Relaxed surfaces of VSCl (C2/m)

Miller indices refer to the conventional cell with roughly a = 12.0 Å, b = 3.5 Å, c = 5.9 Å, beta = 100.3°. A slab's termination, or an adsorbate's site, needn't be the most stable one. Unless it was free, the lattice is the bulk crystal's, which may come from another functional.

A (100) slab (6 Cl, 6 S and 6 V atoms, net moment 12 μB), relaxed in r2SCAN+rVV10:
18
Lattice="3.4673 0 0 0 5.8805 0 0 0 29.2434" pbc="T T F"
S 0 0.848 7.262
Cl 1.734 3.804 7.429
V 1.734 0.118 8.698
V 0 2.573 8.746
Cl 0 4.768 10.014
S 1.734 1.846 10.181
S 1.734 5.642 13.165
Cl 0 2.724 13.328
V 1.734 1.492 14.644
V 0 4.916 14.6
Cl 1.734 3.685 15.915
S 0 0.766 16.079
S 0 4.562 19.063
Cl 1.734 1.641 19.229
V 0 0.409 20.546
V 1.734 3.835 20.497
Cl 0 2.604 21.814
S 1.734 5.56 21.981

A (401) slab (10 Cl, 10 S and 10 V atoms, net moment 20 μB), relaxed in r2SCAN+rVV10:
30
Lattice="3.4673 0 0 1.7336 14.1168 0 0 0 27.4329" pbc="T T F"
S 1.734 11.631 7.386
V 3.467 10.452 8.511
Cl 1.734 0.276 8.65
Cl 1.734 8.796 8.752
V 1.734 12.761 9.389
S 3.467 3.042 9.689
S 3.467 11.514 10.453
V 1.734 1.787 10.7
Cl 1.734 5.677 11.08
Cl 3.467 0.136 11.419
V 3.467 4.004 11.755
S 3.467 8.392 12.184
S 1.734 2.749 12.761
V 1.734 7.124 13.169
Cl 1.734 10.995 13.602
Cl 3.467 5.452 13.831
V 3.467 9.323 14.263
S 3.467 13.698 14.672
S 1.734 8.055 15.248
V 1.734 12.443 15.678
Cl 3.467 2.194 16.014
Cl 3.467 10.77 16.353
V 1.734 0.542 16.733
S 1.734 4.933 16.98
S 1.734 13.405 17.744
V 3.467 3.685 18.044
Cl 3.467 7.651 18.681
Cl 1.734 2.054 18.783
V 1.734 5.995 18.922
S 3.467 4.816 20.046

A (40-1) slab (8 Cl, 8 S and 8 V atoms, net moment 16 μB), relaxed in r2SCAN+rVV10:
24
Lattice="3.4673 0 0 1.7336 12.2033 0 0 0 27.706" pbc="T T F"
Cl 1.734 8.786 7.617
S 3.467 5.694 8.541
V 3.467 7.862 9.007
Cl 1.734 3.161 10.084
V 1.734 5.692 10.188
S 1.734 7.947 10.632
S 3.467 0.465 11.368
V 3.467 2.7 11.831
Cl 3.467 5.237 11.918
V 1.734 0.526 12.98
Cl 3.467 10.2 12.973
S 1.734 2.754 13.438
S 1.734 7.549 14.268
Cl 3.467 0.103 14.733
V 1.734 9.777 14.726
Cl 3.467 5.066 15.788
V 3.467 7.603 15.875
S 3.467 9.838 16.338
S 1.734 2.356 17.074
V 1.734 4.611 17.518
Cl 1.734 7.142 17.622
V 3.467 2.441 18.699
S 3.467 4.609 19.165
Cl 1.734 1.517 20.089

A (201) slab (8 Cl, 8 S and 8 V atoms, net moment 16 μB), relaxed in r2SCAN+rVV10:
24
Lattice="3.4673 0 0 1.7336 9.1077 0 0 0 28.8319" pbc="T T F"
S 1.734 4.825 7.311
Cl 1.734 1.721 7.831
V 3.467 3.378 8.063
Cl 3.467 7.125 9.296
V 1.734 5.35 9.55
S 3.467 3.854 10.224
S 3.467 0.37 11.064
V 3.467 7.997 11.69
Cl 1.734 6.212 11.916
Cl 1.734 2.521 13.123
V 3.467 0.731 13.314
S 3.467 8.357 13.937
S 3.467 4.844 14.895
V 1.734 3.362 15.518
Cl 3.467 1.572 15.708
Cl 1.734 6.989 16.916
V 3.467 5.204 17.142
S 1.734 3.723 17.768
S 1.734 0.24 18.608
V 1.734 7.851 19.282
Cl 3.467 6.076 19.536
V 1.734 0.715 20.769
Cl 3.467 2.372 21.001
S 1.734 8.376 21.521
